Relaxed structures: amorphous SiO2/HfO2 with an oxide layer of 75% Sc and 25% Te

Each slab has the added oxide between SiO2 below and HfO2 above. Learned potentials melted, quenched and relaxed it. DFT then relaxed only its middle, for up to 12 steps.

A slab (Hf24O109Sc6Si24Te2), relaxed in r2SCAN:
165
Lattice="10.5 0 0 0 10.5 0 0 0 29" pbc="T T F"
O 3.696 0.195 5.23
O 1.957 2.213 5.268
O 0.95 10.071 5.317
O 6.264 9.827 5.43
O 7.103 7.134 5.603
O 8.821 9.131 5.613
Si 2.177 0.62 5.69
O 6.562 4.452 5.698
O 9.173 5.46 5.694
O 1.336 4.87 5.784
O 0.394 7.495 5.945
O 3.919 3.954 6.042
Si 5.102 0.3 6.086
Si 2.313 3.588 6.134
Si 7.601 5.665 6.14
Si 7.304 8.705 6.058
Si 10.387 9.056 6.101
O 5.554 1.892 6.206
Si 0.138 5.901 6.295
Si 5.445 3.518 6.5
O 2.238 0.575 7.298
O 10.259 9.547 7.643
O 4.855 10.169 7.571
O 2.057 3.175 7.681
O 6.982 8.707 7.671
O 7.612 5.646 7.763
O 0.058 5.784 7.909
O 5.776 3.847 8.09
Si 1.889 1.726 8.366
Si 5.565 8.991 8.436
O 4.657 7.613 8.476
O 0.335 1.472 8.762
Si 6.919 4.729 8.894
O 2.22 6.703 8.915
Si 10.296 10.442 8.972
Si 0.832 5.93 9.358
O 2.911 1.456 9.564
Si 3.542 7.255 9.64
O 8.876 0.169 9.685
O 5.78 9.545 9.91
O 0.766 9.559 9.924
O 1.465 4.534 9.991
O 7.375 4.471 10.323
O 10.36 6.622 10.415
O 4.421 6.136 10.469
O 3.015 8.398 10.678
Si 3.078 1.269 11.17
Si 1.657 9.192 11.226
Si 8.649 0.435 11.295
O 7.092 0.812 11.407
Si 5.824 10.286 11.382
O 4.588 0.857 11.491
Si 1.771 4.07 11.519
O 2.579 2.693 11.732
O 2.134 0.129 11.805
O 9.509 1.729 11.813
Si 7.213 4.928 11.972
Si 4.353 5.644 12.018
O 7.571 6.469 12.013
Sc 9.432 7.58 11.998
O 9.113 9.607 12.061
O 0.311 4.018 12.181
O 5.62 4.641 12.239
O 2.829 5.113 12.238
O 0.883 8.415 12.408
O 5.968 9.171 12.478
Si 9.62 3.059 12.725
O 8.202 3.885 12.669
O 4.517 6.859 13.1
Sc 6.659 7.833 13.812
O 8.8 7.756 13.918
O 10.009 2.729 14.243
Te 2.852 7.276 14.151
Sc 10.069 9.499 14.261
O 3.454 8.873 14.786
O 8.514 10.396 14.828
O 10.334 5.387 14.866
Te 4.926 2.198 15.03
O 3.104 2.027 15.132
O 6.804 6.179 15.111
Si 10.18 3.878 15.418
O 3.388 5.943 15.371
O 5.947 8.814 15.361
O 0.067 8.041 15.676
O 0.92 10.288 15.756
Sc 9.03 6.691 15.863
O 5.489 0.735 16.086
O 1.068 3.626 16.244
O 5.163 3.69 16.162
O 8.868 3.754 16.348
Hf 7.347 9.953 16.307
Hf 5.47 5.672 16.438
Sc 1.741 1.619 16.687
Sc 1.636 5.593 16.686
Si 0.952 8.947 16.746
Hf 4.303 9.229 16.74
O 2.257 7.948 17
O 8.004 8.111 17.059
O 2.984 0.153 17.27
O 4.761 7.356 17.35
O 10.382 6.065 17.491
O 7.976 0.854 17.559
O 10.494 1.553 17.951
O 6.718 5.702 17.986
Hf 8.823 2.69 18.05
O 3.124 5.368 18.051
O 6.001 9.648 18.099
O 0.289 9.246 18.177
O 2.951 2.373 18.313
O 6.857 2.75 18.72
Hf 7.085 7.878 18.884
O 3.618 9.13 19.006
Hf 3.404 7.23 19.088
Hf 3.235 0.543 19.322
Hf 6.836 0.675 19.329
O 8.862 4.218 19.347
Hf 10.121 0.131 19.427
Hf 3.034 3.917 19.483
Hf 10.312 5.669 19.476
O 8.153 9.486 19.548
O 1.098 4.194 19.61
Hf 6.772 4.563 19.637
O 8.44 6.749 19.91
O 1.544 6.894 19.925
O 5.247 7.057 19.926
O 1.429 0.95 20.023
O 4.984 1.246 19.968
O 8.667 1.503 19.974
O 4.92 4.164 19.981
O 3.253 0.231 21.586
O 6.758 0.231 21.586
O 10.256 0.231 21.587
O 3.261 5.482 21.586
O 6.762 5.481 21.583
O 10.258 5.48 21.585
O 3.262 2.759 21.786
O 6.764 2.76 21.783
O 10.261 2.759 21.785
O 3.261 8.01 21.781
O 6.759 8.009 21.778
O 10.261 8.009 21.781
Hf 1.51 1.647 22.072
Hf 5.013 1.649 22.071
Hf 8.511 1.646 22.072
Hf 1.511 6.898 22.068
Hf 5.01 6.897 22.066
Hf 8.51 6.897 22.065
Hf 3.262 4.233 23.173
Hf 6.764 4.236 23.171
Hf 10.261 4.233 23.172
Hf 3.259 9.484 23.171
Hf 6.759 9.482 23.17
Hf 10.259 9.483 23.171
O 1.508 0.279 23.545
O 5.007 0.28 23.543
O 8.509 0.28 23.547
O 1.512 5.528 23.541
O 5.013 5.529 23.54
O 8.511 5.532 23.544
O 1.51 3.087 23.6
O 5.014 3.089 23.597
O 8.512 3.09 23.597
O 1.51 8.338 23.593
O 5.01 8.337 23.594
O 8.508 8.338 23.59

A slab (Hf24O109Sc6Si24Te2), relaxed in r2SCAN:
165
Lattice="10.5 0 0 0 10.5 0 0 0 29" pbc="T T F"
O 6.327 1.685 5.247
O 8.274 3.358 5.166
O 5.627 4.313 5.481
O 10.084 5.055 5.575
O 4.597 10.316 5.607
O 1.891 0.118 5.706
Si 6.782 3.162 5.738
O 0.167 2.249 5.88
Si 9.652 3.538 6.022
O 1.067 7.062 6.028
O 9.02 7.674 6.047
O 9.786 10.264 6.007
O 7.184 9.766 6.109
Si 5.993 0.391 6.175
O 3.271 8.268 6.247
O 3.303 5.57 6.322
Si 3.222 9.884 6.327
Si 0.534 0.724 6.41
Si 10.114 6.482 6.385
Si 8.67 9.215 6.538
Si 4.653 4.762 6.747
Si 2.508 6.942 6.739
O 6.888 3.154 7.366
O 4.352 3.371 7.583
O 9.363 3.619 7.605
O 5.704 0.952 7.699
O 5.41 5.811 7.713
O 3.261 10.345 7.879
O 0.81 0.624 8.039
O 9.987 6.098 7.977
Si 5.638 2.513 8.172
O 8.748 9.251 8.159
O 2.224 7.022 8.332
Si 9.175 4.836 8.644
O 6.569 7.898 8.657
Si 2.168 0.381 8.929
O 7.698 5.417 8.908
Si 6.348 6.304 8.913
Si 7.8 8.732 9.359
Si 2.025 7.844 9.721
O 1.874 9.459 9.716
O 5.721 2.65 9.762
O 2.5 1.554 9.95
O 9.745 4.296 10.095
O 8.549 7.576 10.215
O 0.644 7.251 10.345
O 5.728 5.991 10.368
O 7.711 10.015 10.363
O 3.195 7.411 10.728
O 9.61 1.331 10.783
Te 8.552 2.942 10.938
Si 9.854 7.723 11.138
Si 5.328 2.277 11.332
Si 8.852 10.487 11.446
O 5.247 0.706 11.502
Si 2.454 2.147 11.485
O 9.922 9.265 11.617
O 3.873 2.896 11.713
O 1.306 3.2 11.748
Si 5.794 6.663 11.841
O 6.079 8.221 11.776
O 6.467 3.007 12.243
O 9.612 6.573 12.305
Si 3.078 7.152 12.36
O 2.303 0.802 12.47
Sc 0.542 4.815 12.485
O 9.11 3.535 12.606
Sc 4.957 9.611 12.577
O 7.048 5.968 12.694
O 1.831 6.236 12.703
O 4.461 6.319 12.682
O 8.323 0.553 12.841
O 3.155 8.639 13.013
Si 8.376 6.641 13.421
Sc 7.14 4.007 13.902
O 8.398 8.099 13.997
Te 2.056 0.162 14.26
O 0.24 10.192 14.348
O 5.333 9.935 14.435
Sc 9.23 1.212 14.469
O 0.744 4.423 14.465
O 8.597 5.452 14.489
O 1.518 1.964 14.769
O 8.227 2.865 15.228
O 5.766 4.432 15.205
Si 1.702 3.47 15.377
O 3.265 3.75 15.604
O 7.863 0.193 15.764
Sc 8.952 8.756 15.759
Sc 9.785 4.847 15.992
Si 4.55 4.578 16.228
Hf 5.807 9.998 16.264
O 10.127 6.815 16.412
O 7.201 8.266 16.414
O 9.948 1.332 16.511
O 3.883 0.458 16.552
O 4.081 6.058 16.647
O 0.836 3.684 16.737
Hf 7.975 1.872 17.056
O 6.152 1.195 17.531
O 4.972 3.744 17.65
O 9.032 3.664 17.749
O 5.269 8.695 17.815
O 9.26 8.863 17.919
Hf 4.128 1.661 18.02
O 2.045 8.145 18.041
Hf 0.27 2.074 18.135
O 2.271 2.581 18.331
Hf 0.166 7.297 18.279
Hf 3.944 7.265 18.273
Hf 7.18 7.769 18.362
O 8.774 1.247 18.849
O 8.684 6.38 18.838
O 5.885 6.346 18.892
O 0.681 0.337 19.088
O 0.623 5.524 19.095
O 3.515 5.564 19.349
O 3.632 0.419 19.397
Hf 2.15 4.18 19.614
Hf 5.424 4.526 19.57
Hf 9.114 4.581 19.558
Hf 2.265 9.592 19.633
Hf 9.28 9.973 19.624
O 7.285 3.744 19.939
O 0.224 3.203 20
O 7.556 8.834 19.966
O 3.97 3.184 20.113
O 3.678 8.227 20.099
O 0.284 8.48 20.071
O 2.097 4.469 21.718
O 5.599 4.473 21.719
O 9.09 4.474 21.72
O 2.097 9.718 21.713
O 5.598 9.722 21.715
O 9.089 9.722 21.714
O 2.1 1.943 21.909
O 5.602 1.945 21.914
O 9.1 1.946 21.912
O 2.1 7.192 21.911
O 5.6 7.194 21.915
O 9.098 7.195 21.912
Hf 0.35 3.058 22.2
Hf 3.85 3.058 22.2
Hf 7.35 3.063 22.203
Hf 0.35 8.306 22.196
Hf 3.852 8.307 22.197
Hf 7.349 8.312 22.2
Hf 2.1 0.471 23.296
Hf 5.601 0.472 23.3
Hf 9.099 0.473 23.299
Hf 2.1 5.721 23.301
Hf 5.601 5.723 23.304
Hf 9.098 5.724 23.303
O 0.351 1.618 23.725
O 3.849 1.618 23.726
O 7.351 1.62 23.727
O 0.348 4.428 23.671
O 3.85 4.427 23.674
O 7.347 4.429 23.682
O 0.35 6.87 23.726
O 3.849 6.87 23.728
O 7.351 6.871 23.729
O 0.347 9.677 23.666
O 3.849 9.677 23.668
O 7.348 9.678 23.676

A slab (Hf24O109Sc6Si24Te2), relaxed in r2SCAN:
165
Lattice="10.5 0 0 0 10.5 0 0 0 29" pbc="T T F"
O 10.432 10.447 5.102
O 2.629 0.649 5.203
O 0.204 5.222 5.2
O 7.85 9.579 5.225
O 2.8 4.302 5.32
O 0.784 2.546 5.38
O 5.471 4.987 5.432
O 8.093 5.905 5.391
O 6.049 7.687 5.584
O 9.876 7.841 5.553
O 5.212 10.276 5.599
Si 1.084 0.961 5.684
Si 1.238 4.073 5.781
Si 9.383 9.387 5.795
O 4.524 2.376 5.915
Si 6.55 6.152 5.898
Si 9.622 6.257 5.901
Si 4.257 4.004 6.015
Si 6.425 9.243 5.983
Si 4.026 0.804 6.071
O 1.032 0.646 7.271
O 1.184 4.244 7.393
O 9.28 9.691 7.4
O 6.723 6.075 7.492
O 9.85 6.064 7.519
O 3.598 0.367 7.605
O 4.113 4.438 7.572
O 6.734 9.429 7.585
Si 8.024 10.09 8.349
Si 2.177 0.593 8.393
O 7.815 1.216 8.439
Si 0.467 5.274 8.413
O 5.628 2.714 8.719
Si 4.733 4.036 8.996
Si 6.351 6.452 8.969
O 2.188 2.015 9.136
O 1.521 6.349 9.072
O 5.354 7.714 9.187
Si 6.889 2.037 9.524
O 1.873 9.995 9.532
O 5.626 5.181 9.641
O 0.001 4.359 9.671
O 7.736 6.591 9.768
O 7.97 9.464 9.843
O 3.579 3.882 10.12
O 7.771 3.174 10.295
Si 2.818 2.529 10.514
O 6.265 1.005 10.598
Si 1.924 6.762 10.596
Si 4.847 7.937 10.725
O 3.488 7.053 10.862
Si 1.176 9.711 10.991
O 10.096 10.087 10.969
O 1.165 8.087 11.088
O 4.627 9.49 11.089
O 3.782 1.493 11.223
Si 0.546 4.204 11.195
Si 8.71 9.344 11.284
Si 7.533 6.721 11.373
Si 5.041 0.504 11.534
O 1.562 2.926 11.501
O 1.363 5.558 11.572
O 6.042 7.322 11.644
Si 8.124 3.735 11.795
O 8.716 7.766 11.751
O 9.755 3.851 12.068
O 7.644 5.271 12.051
O 1.786 10.454 12.251
O 8.009 9.991 12.614
O 7.589 2.733 12.885
O 5.359 0.65 13.092
Sc 1.399 1.484 13.567
Si 7.99 9.107 14.048
Te 1.785 7.738 14.091
O 3.656 7.722 14.068
O 6.729 8.138 14.174
O 10.165 0.873 14.276
Sc 8.238 1.63 14.343
O 9.453 8.525 14.412
O 4.264 3.305 14.504
O 1.132 3.388 14.498
O 2.78 0.964 14.833
Hf 4.782 1.437 14.821
O 1.539 9.245 15.204
O 7.815 10.273 15.2
Te 10.367 4.465 15.268
O 1.658 6.354 15.369
Hf 5.184 8.013 15.402
O 6.551 2.37 15.576
O 9.107 3.058 15.58
O 4.749 9.992 15.714
Sc 10.047 9.966 15.686
Sc 5.093 4.301 15.887
O 5.912 6.15 16.022
Hf 2.857 10.212 16.585
O 3.487 8.029 16.885
O 3.939 1.608 17.023
O 9.081 0.804 17.102
O 0.687 4.484 17.055
Hf 7.729 2.884 17.24
O 3.418 4.659 17.18
O 8.52 4.897 17.239
O 1.289 0.956 17.261
O 8.615 8.189 17.313
O 6.115 8.326 17.303
Hf 2.087 6.551 17.436
O 0.816 8.107 17.407
Sc 2.349 2.844 17.611
Hf 7.4 6.571 17.635
Sc 7.517 10.01 17.738
O 6.074 4.066 17.766
O 6.608 1.422 18.128
O 3.634 10.03 18.556
Hf 4.677 8.264 18.748
Hf 10.293 1.036 18.773
O 9.029 2.832 18.822
Hf 9.939 4.687 18.848
Hf 4.811 1.173 18.891
O 3.545 6.546 18.945
Hf 9.997 8.21 18.878
Hf 4.619 4.805 18.951
O 1.056 2.841 19.209
O 3.804 2.931 19.22
O 0.937 6.181 19.151
O 6.155 6.422 19.243
O 8.841 6.428 19.21
O 8.863 9.931 19.215
O 6.045 9.852 19.33
O 0.843 9.84 19.415
O 4.959 8.149 20.804
O 10.311 4.602 20.91
O 5.042 4.766 20.934
O 10.303 1.157 20.978
O 10.309 7.993 20.996
O 2.307 8.123 21.024
O 5.119 1.157 21.081
O 2.384 4.661 21.083
O 2.324 1.005 21.169
Hf 1.484 2.869 21.311
Hf 1.277 6.324 21.329
Hf 6.31 9.818 21.317
O 7.579 4.362 21.373
Hf 1.195 9.819 21.394
Hf 6.52 6.188 21.5
O 7.555 8.214 21.544
O 7.63 0.729 21.969
Hf 3.794 8.096 22.438
Hf 6.431 2.667 22.459
Hf 9.158 4.547 22.557
Hf 3.913 4.797 22.592
Hf 9.216 7.889 22.595
Hf 3.846 0.91 22.691
Hf 9.391 1.21 22.69
O 0.154 2.873 22.837
O 3.07 2.874 22.761
O 10.464 6.299 22.899
O 2.65 6.414 22.928
O 5.142 6.626 22.874
O 5.089 9.633 22.887
O 8.024 6.239 23.018
O 2.539 9.756 23
O 10.062 9.784 23.043
O 8.241 2.819 23.399
O 5.602 4.152 23.378
O 5.371 1.6 23.699

A slab (Hf24O109Sc6Si24Te2), relaxed in r2SCAN:
165
Lattice="10.5 0 0 0 10.5 0 0 0 29" pbc="T T F"
O 8.019 7.15 5.308
O 6.321 9.27 5.414
O 5.318 6.712 5.56
O 4.869 4.063 5.701
O 8.17 0.663 5.764
O 5.598 1.404 5.936
Si 6.573 7.713 5.886
O 0.346 6.641 5.956
O 3.066 2.214 6.114
Si 6.651 0.181 6.2
O 2.818 5.676 6.207
Si 4.449 5.534 6.301
Si 9.285 6.987 6.347
O 0.367 1.914 6.352
Si 4.62 2.615 6.433
O 8.524 3.012 6.533
Si 9.27 1.555 6.629
O 1.88 10.378 6.679
Si 1.857 1.486 6.911
Si 1.638 6.504 6.957
O 9.398 8.479 6.999
O 8.886 5.684 7.229
O 2.342 7.92 7.277
O 6.735 7.722 7.506
Si 8.494 4.187 7.645
O 6.513 10.289 7.799
O 4.791 5.529 7.896
Si 1.972 9.331 7.912
O 9.37 0.597 7.952
O 4.869 2.918 8.035
O 7.057 4.287 8.346
Si 9.541 9.507 8.255
O 1.124 5.967 8.424
O 2.27 1.735 8.499
Si 6.81 8.898 8.616
O 9.59 3.572 8.674
Si 5.484 4.293 8.691
O 0.569 9.319 8.748
O 3.149 9.835 8.904
O 8.326 9.036 9.245
Si 2.782 0.726 9.66
O 5.64 8.823 9.658
Si 1.446 5.658 10.003
Si 9.506 3.906 10.335
O 5.327 4.503 10.273
O 2.865 5.037 10.458
O 1.483 0.584 10.62
O 4.074 0.959 10.613
O 0.445 4.549 10.614
O 1.192 7.075 10.729
O 8.414 5.042 10.884
O 4.364 7.002 10.966
Si 5.537 8.075 11.055
O 9.297 2.551 11.239
Si 4.284 5.393 11.171
O 6.953 7.307 11.211
Si 8.091 6.334 11.848
Si 4.325 0.207 12.05
Si 1.334 0.014 12.114
O 9.43 7.196 12.118
Si 0.531 7.484 12.143
O 5.125 9.269 12.082
O 0.638 9.09 12.27
O 4.605 5.137 12.719
O 2.849 10.431 12.703
Si 9.642 2.105 12.784
O 0.378 1.05 12.896
O 5.103 1.213 12.984
O 7.524 6.118 13.355
O 1.205 6.743 13.377
O 8.335 1.296 13.525
O 9.984 3.353 13.686
Sc 6.239 2.114 14.224
Te 2.958 2.856 14.327
Sc 5.893 5.217 14.296
O 7.22 3.775 14.599
O 4.728 3.426 14.749
Si 8.481 0.518 15.045
Sc 8.452 7.142 15.024
O 8.895 9.469 14.955
Sc 1.021 5.909 15.129
O 2.046 4.201 15.168
O 2.273 9.374 15.243
O 9.525 5.427 15.304
Te 3.812 8.378 15.32
Sc 9.001 3.577 15.401
O 7.001 0.955 15.666
O 2.946 1.623 15.721
O 6.522 6.661 15.705
O 2.953 6.762 15.739
O 9.69 1.337 15.783
O 10.323 7.55 15.869
Sc 0.424 9.436 15.94
O 4.324 8.366 17.169
O 8.304 2.89 17.443
O 0.938 0.122 17.512
O 8.257 8.04 17.498
O 4.795 0.408 17.63
O 4.837 2.885 17.555
O 1.2 5.575 17.571
O 1.201 2.705 17.67
O 8.267 5.575 17.693
O 1.27 8.115 17.687
O 8.248 0.322 17.828
Hf 3.108 1.752 17.771
O 4.723 5.752 17.762
Hf 6.582 6.741 17.788
Hf 6.522 1.575 17.894
Hf 9.985 6.902 17.949
Hf 9.975 1.586 17.975
Hf 2.91 6.817 17.987
Hf 1.22 4.168 19.132
Hf 4.791 4.226 19.132
O 6.31 8.32 19.078
Hf 4.672 9.556 19.111
Hf 8.254 4.19 19.166
Hf 8.159 9.383 19.152
Hf 1.233 9.482 19.193
O 3.041 3.126 19.303
O 6.552 3.032 19.352
O 9.949 3.064 19.429
O 3.067 8.302 19.407
O 9.94 8.328 19.389
O 2.909 0.381 19.462
O 6.438 0.331 19.602
O 10.048 0.351 19.643
O 2.906 5.584 19.607
O 6.525 5.576 19.584
O 10.022 5.597 19.594
O 1.227 4.448 21.27
O 4.722 4.45 21.273
O 8.232 4.452 21.273
O 1.222 9.699 21.265
O 4.732 9.7 21.266
O 8.226 9.702 21.266
O 1.231 1.728 21.454
O 4.725 1.728 21.459
O 8.228 1.728 21.459
O 1.228 6.974 21.463
O 4.727 6.976 21.461
O 8.225 6.977 21.461
Hf 2.977 0.61 21.744
Hf 6.476 0.611 21.747
Hf 9.978 0.608 21.746
Hf 2.977 5.857 21.756
Hf 6.476 5.86 21.753
Hf 9.976 5.858 21.756
Hf 4.728 8.445 22.85
Hf 1.229 3.192 22.852
Hf 4.726 3.193 22.854
Hf 8.23 3.193 22.852
Hf 1.227 8.443 22.85
Hf 8.227 8.448 22.851
O 2.972 4.484 23.229
O 6.477 4.487 23.224
O 9.981 4.486 23.23
O 2.974 9.734 23.212
O 6.479 9.74 23.222
O 9.976 9.738 23.221
O 2.977 2.04 23.279
O 6.476 2.046 23.275
O 9.98 2.043 23.272
O 2.979 7.294 23.282
O 6.475 7.297 23.279
O 9.975 7.296 23.278

A slab (Hf24O109Sc6Si24Te2), relaxed in r2SCAN:
165
Lattice="10.5 0 0 0 10.5 0 0 0 29" pbc="T T F"
O 5.676 0.878 5.116
O 5.989 3.707 5.248
O 4.788 8.552 5.332
O 7.83 5.786 5.523
O 5.156 6.067 5.878
Si 5.198 10.013 5.935
Si 5.959 2.256 5.998
Si 6.423 5.077 6.024
O -0.001 6.681 5.971
O 2.629 6.923 6.01
Si 4.192 7.309 6.238
O 2.158 2.069 6.392
O 1.403 4.589 6.387
Si 8.938 6.659 6.378
O 8.448 8.192 6.371
O 8.978 0.225 6.606
O 7.445 2.252 6.621
O 3.774 10.405 6.604
Si 1.363 6.176 6.711
O 10.113 2.678 6.914
O 6.44 9.789 6.956
O 4.737 2.256 7.098
Si 1.163 3.161 7.074
Si 3.377 1.341 7.188
Si 8.837 1.728 7.219
Si 8.029 9.513 7.164
O 6.666 4.734 7.618
O 4.245 7.67 7.835
O 8.926 6.031 7.889
O 1.363 6.406 8.338
O 6.693 7.176 8.459
O 1.645 3.34 8.63
Si 7.486 5.762 8.572
O 2.813 1.052 8.685
O 8.643 1.626 8.826
O 8.263 9.516 8.774
Si 5.213 7.354 9.076
Si 8.841 0.207 9.712
Si 2.524 2.659 9.757
Si 1.075 6.719 9.84
O 0.547 8.217 9.79
O 5.067 8.715 9.922
O 4.914 6.032 9.999
O 10.411 0.141 10.052
O 7.661 5.266 10.092
O 3.495 3.881 10.246
Sc 3.911 10.228 10.227
O 0.07 5.659 10.515
O 2.517 6.537 10.509
Si 3.644 5.429 10.838
Si 0.721 9.438 10.838
O 1.849 2.058 11.044
O 2.273 9.756 11.082
O 8.063 10.301 11.131
O 7.45 7.571 11.324
O 4.837 1.054 11.368
Si 7.581 5.958 11.557
Si 7.421 9.05 11.964
Si 10.453 5.306 12.094
O 10.493 8.934 12.169
O 0.269 3.75 12.321
O 6.317 5.364 12.398
Si 1.133 2.384 12.494
O 3.516 5.454 12.465
O 8.895 5.608 12.453
O 5.939 9.493 12.456
Si 5.429 0.542 12.766
O 0.156 1.176 12.79
O 0.975 6.232 12.925
O 6.754 1.375 13.356
O 8.119 8.85 13.495
O 2.251 2.583 13.644
Si 2.488 6.175 13.56
Sc 10.057 10.068 13.638
O 4.242 0.323 13.877
O 2.969 7.697 13.921
Te 6.504 4.512 14.171
O 4.774 4.209 14.659
Hf 2.984 9.499 14.688
Si 7.472 1.148 14.859
O 2.336 5.296 14.895
Te 6.776 8.236 14.912
O 9.055 0.79 15.031
O 6.942 6.18 14.965
O 1.052 10.042 15.046
O 6.62 10.317 15.31
Hf 2.724 3.41 15.35
O 6.999 2.292 15.866
O 8.064 8.303 16.18
O 1.097 2.492 16.324
O 3.99 9.486 16.315
Sc 5.283 0.806 16.525
O 3.893 2.255 16.48
Hf 0.134 0.746 16.561
O 1.647 10.342 17.735
O 9.398 1.951 17.785
O 2.465 4.376 17.905
O 5.998 7.336 17.905
O 9.563 9.911 17.883
O 6.033 4.506 17.965
O 9.334 4.516 17.986
O 2.386 7.491 17.957
O 5.995 9.907 17.986
O 5.942 1.984 18.096
O 9.505 7.351 18.084
Sc 0.554 3.419 18.215
Sc 4.289 8.401 18.21
Hf 7.665 3.225 18.271
Sc 4.316 3.334 18.274
Hf 7.699 8.406 18.272
Hf 0.672 8.421 18.433
Hf 2.474 5.841 19.442
Hf 9.406 0.67 19.534
O 3.939 1.71 19.464
O 0.742 1.784 19.523
Hf 5.933 5.87 19.469
Hf 9.446 5.851 19.528
Hf 2.342 0.559 19.559
Hf 5.879 0.618 19.57
O 4.192 6.938 19.652
O 7.679 6.978 19.746
O 7.721 1.776 19.755
O 0.741 6.974 19.842
O 0.663 4.503 19.94
O 4.09 9.709 19.866
O 7.734 9.729 19.916
O 7.682 4.429 19.963
O 4.199 4.474 19.972
O 0.646 9.692 20.03
O 2.42 0.351 21.63
O 5.919 0.355 21.631
O 9.412 0.356 21.631
O 2.421 5.601 21.629
O 5.918 5.604 21.629
O 9.412 5.605 21.63
O 2.424 3.075 21.821
O 5.924 3.078 21.827
O 9.424 3.08 21.827
O 2.425 8.326 21.822
O 5.925 8.329 21.827
O 9.423 8.33 21.827
Hf 0.674 4.192 22.113
Hf 4.174 4.193 22.114
Hf 7.672 4.195 22.116
Hf 0.674 9.442 22.114
Hf 4.175 9.442 22.115
Hf 7.673 9.445 22.118
Hf 2.424 1.606 23.213
Hf 5.924 1.607 23.216
Hf 9.423 1.609 23.216
Hf 2.424 6.855 23.212
Hf 5.924 6.855 23.215
Hf 9.423 6.858 23.215
O 0.671 0.313 23.583
O 4.174 0.313 23.586
O 7.669 0.316 23.591
O 0.676 2.754 23.64
O 4.172 2.754 23.641
O 7.675 2.757 23.642
O 0.671 5.563 23.581
O 4.174 5.562 23.585
O 7.669 5.565 23.588
O 0.676 8.003 23.639
O 4.173 8.004 23.641
O 7.675 8.007 23.643
